Relaxed surfaces of GeO (R3)

Miller indices refer to the conventional cell with roughly a = 7.0 Å, c = 8.1 Å. A slab's termination, or an adsorbate's site, needn't be the most stable one. Unless it was free, the lattice is the bulk crystal's, which may come from another functional.

A (2-1-13) slab (20 Ge and 20 O atoms), relaxed in r2SCAN with the first 15 atoms held:
40
Lattice="4.9517 0 0 -0.2085 11.2553 0 0 0 24.5957" pbc="T T F"
O 1.728 0.792 10.313
O 1.517 3.556 10.353
Ge 4.928 0.887 11.128
Ge 2.036 6.672 11.295
O 4.027 4.254 11.829
Ge 2.264 3.482 12.154
Ge 4.545 8.894 12.189
O 0.244 10.735 12.394
O 1.52 5.237 12.485
O 1.308 8.001 12.526
Ge 4.72 5.332 13.301
Ge 1.828 11.117 13.467
O 3.819 8.699 14.001
Ge 2.056 7.927 14.326
Ge 4.545 2.084 14.361
Ge 2.297 9.024 7.155
Ge 2.115 5.783 7.725
O 1.326 7.554 7.839
Ge 4.887 0.178 7.865
O 3.785 6.3 7.907
O 0.619 1.803 8.131
O 1.589 10.303 8.218
Ge 2.169 2.188 9.013
Ge 4.621 7.573 8.961
O 4.017 11.048 9.683
Ge 4.741 4.342 10.009
O 0.485 6.288 10.144
Ge 2.268 10.312 10.059
O 0.286 3.886 14.462
O 1.325 9.638 14.69
O 1.284 1.179 14.779
Ge 4.567 9.469 15.622
Ge 1.385 4.602 15.888
O 3.708 2.258 16.12
O -0.089 7.726 16.31
Ge 2.06 1.271 16.554
O 1.228 2.975 16.908
O 4.751 5.016 16.912
Ge 3.772 6.615 17.141
Ge 4.436 3.187 17.659

A (11-20) slab (24 Ge and 24 O atoms), relaxed in r2SCAN with the first 20 atoms held:
48
Lattice="8.2074 0 0 2.7358 8.2546 0 0 0 24.661" pbc="T T F"
Ge 8.304 3.311 10.524
Ge 5.568 7.439 10.524
O 6.479 4.002 10.562
O 3.743 8.129 10.562
Ge 0.019 0 12.253
O 3.128 0 12.253
Ge 5.491 4.127 12.253
O 8.6 4.127 12.253
Ge 2.832 1.905 12.411
Ge 8.304 6.033 12.411
O 1.008 1.527 12.99
O 6.479 5.654 12.99
O 6.479 2.725 13.207
O 3.743 6.853 13.207
Ge 8.304 3.038 13.824
Ge 5.568 7.165 13.824
Ge 5.568 1.248 14.099
O 3.743 1.939 14.137
Ge 2.832 5.375 14.099
O 9.215 6.066 14.137
Ge 2.767 5.481 6.98
O 9.29 5.941 7.057
Ge 3.58 1.964 8.341
O 5.501 2.089 8.644
Ge 8.254 6.21 8.562
O 3.192 6.234 8.675
Ge 5.616 4.006 8.818
Ge 2.892 8.149 8.816
O 3.725 3.688 9.33
O 9.273 7.795 9.324
O 9.185 4.762 9.596
O 3.757 0.636 9.697
Ge 5.642 0.963 10.233
Ge 2.795 5.101 10.225
Ge 2.684 2.037 15.83
O 5.854 2.106 15.836
Ge 5.32 3.894 15.797
O 3.2 6.212 15.777
Ge 8.271 6.074 15.935
Ge 2.816 8.107 15.887
O 3.706 3.531 16.571
O 9.196 7.725 16.624
O 9.319 4.855 16.763
O 3.734 0.704 16.862
Ge 5.619 0.969 17.436
Ge 2.749 5.199 17.419
O 3.841 8.201 17.438
Ge 5.469 7.656 17.804

A (10-10) slab (20 Ge and 20 O atoms), relaxed in r2SCAN with the first 14 atoms held:
40
Lattice="7.1487 0 0 0 8.2074 0 0 0 23.9447" pbc="T T F"
O 1.883 7.2 10.113
Ge 0.158 8.111 10.146
O 0.737 1.728 10.525
Ge 1.845 5.375 10.804
Ge 5.145 5.375 11.077
O 4.528 7.2 11.39
Ge 0 2.717 12.052
O 0 7.815 12.052
O 5.458 1.728 12.177
Ge 3.732 2.64 12.21
O 4.311 4.464 12.588
Ge 5.42 8.111 12.867
Ge 1.571 8.111 13.141
O 0.954 1.728 13.453
Ge 4.836 8.02 6.834
O 4.857 1.5 7.277
Ge 0.021 4.641 7.626
O 0.088 2.72 7.903
O 5.339 4.367 8.064
Ge 3.666 5.273 8.087
O 4.238 7.159 8.407
Ge 5.453 2.473 8.726
Ge 1.615 2.644 9.043
O 0.988 4.469 9.385
O 3.574 5.074 9.995
Ge 3.57 8.182 9.988
O 3.574 2.244 14.083
Ge 3.66 5.332 14.224
O 1.965 4.416 14.29
Ge 0.213 5.314 14.325
O 0.707 7.304 14.697
Ge 1.87 2.609 14.978
Ge 5.085 2.362 15.237
O 4.572 4.219 15.557
Ge 7.032 0.047 16.066
O 0.046 4.976 16.103
O 5.516 7.167 16.409
O 4.184 1.443 16.579
Ge 3.858 7.948 16.859
Ge 5.65 5.099 16.992

A (10-11) slab (24 Ge and 24 O atoms), relaxed in r2SCAN with the first 22 atoms held:
48
Lattice="6.8537 0 0 0 7.1487 0 0 0 28.7275" pbc="T T F"
O 2.196 0 11.201
O 5.623 3.574 11.201
Ge 4.895 1.845 11.674
Ge 1.468 5.42 11.674
Ge 1.304 1.571 11.893
Ge 4.73 5.145 11.893
O 1.121 0.737 13.648
O 4.548 4.311 13.648
Ge 6.266 0 14.271
Ge 2.84 3.574 14.271
Ge 2.806 0.158 14.444
Ge 6.233 3.732 14.444
O 3.553 1.883 14.967
O 0.126 5.458 14.967
O 6.211 0.954 15.986
O 2.784 4.528 15.986
O 1.895 0 16.144
O 5.322 3.574 16.144
Ge 4.594 1.845 16.617
Ge 1.167 5.42 16.617
Ge 1.002 1.571 16.835
Ge 4.429 5.145 16.835
Ge 4.663 6.272 7.934
O 1.365 0.66 8.729
O 4.794 4.589 8.811
Ge 3.052 3.689 9.251
Ge 6.677 7.13 9.362
Ge 2.955 0.329 9.504
Ge 6.43 3.771 9.457
O 3.777 1.975 9.861
O 0.414 5.459 9.955
O 6.466 0.932 10.949
O 3.025 4.544 10.963
O 0.862 0.724 18.523
O 4.209 4.342 18.508
Ge 2.454 3.554 19.118
Ge 5.979 7.129 19.197
Ge 5.925 3.774 19.325
Ge 2.585 0.186 19.382
O 3.215 1.933 19.897
O 6.648 5.496 19.852
O 2.196 4.299 20.748
O 6.001 0.877 20.897
O 5.236 3.546 20.979
O 1.682 7.115 21.048
Ge 0.885 5.287 21.512
Ge 4.292 2.155 21.557
Ge 0.648 1.291 21.834
